Relaxed point defects in BeMoN2 (P63mc)

Each is one defect in a periodic cell, named by the atoms that it adds and removes. Nearby atoms may have rearranged, and its site needn't be the most stable one. Unless it was free, the lattice is the bulk crystal's, which may come from another functional.

One interstitial H atom (Be14HMo14N28), relaxed in r2SCAN with the lattice free:
57
Lattice="-5.6942 -4.9328 -0.0001 -7.118 2.4666 -0.0001 -0.0002 0 -10.0736" pbc="T T T"
N -7.114 -4.11 -9.398
N -11.388 -1.642 -9.399
N -8.539 -1.644 -9.397
N -5.693 -1.645 -9.399
N -2.846 -1.644 -9.396
N -7.116 0.824 -9.396
N -4.269 0.823 -9.396
Mo -12.81 -2.465 -7.995
Mo -9.96 -2.466 -7.995
Mo -7.116 -2.465 -7.995
Mo -4.268 -2.465 -7.995
Mo -8.539 0.001 -7.995
Mo -5.693 0.004 -7.995
Mo -2.847 -0.001 -7.995
N -7.115 -4.11 -6.751
N -11.387 -1.642 -6.752
N -8.535 -1.644 -6.758
N -5.693 -1.645 -6.752
N -2.848 -1.646 -6.758
N -7.117 0.827 -6.757
N -4.269 0.824 -6.753
H -5.689 -3.275 -5.394
Be -7.359 -4.252 -5.171
Be -11.139 -1.785 -5.172
Be -5.694 -1.343 -5.177
Be -2.866 -1.684 -5.139
Be -8.493 -1.64 -5.139
Be -4.267 0.826 -5.128
Be -7.143 0.864 -5.138
N -8.546 -3.296 -4.37
N -5.692 -3.29 -4.354
N -9.95 -0.835 -4.37
N -7.111 -0.802 -4.37
N -4.273 -0.811 -4.37
N -1.441 -0.826 -4.37
N -5.682 1.644 -4.369
Mo -5.694 -4.93 -2.966
Mo -7.113 -2.466 -2.967
Mo -4.271 -2.468 -2.968
Mo -8.54 0.001 -2.952
Mo -9.958 -2.47 -2.941
Mo -5.691 0.008 -2.94
Mo -2.852 -0.001 -2.941
N -8.534 -3.288 -1.714
N -5.692 -3.288 -1.729
N -9.962 -0.82 -1.72
N -7.119 -0.822 -1.72
N -4.271 -0.826 -1.715
N -1.421 -0.824 -1.719
N -5.695 1.649 -1.714
Be -8.534 -3.287 -0.094
Be -5.692 -3.288 -0.102
Be -9.966 -0.82 -0.098
Be -7.115 -0.825 -0.098
Be -4.271 -0.826 -0.094
Be -1.419 -0.82 -0.098
Be -5.695 1.649 -0.094
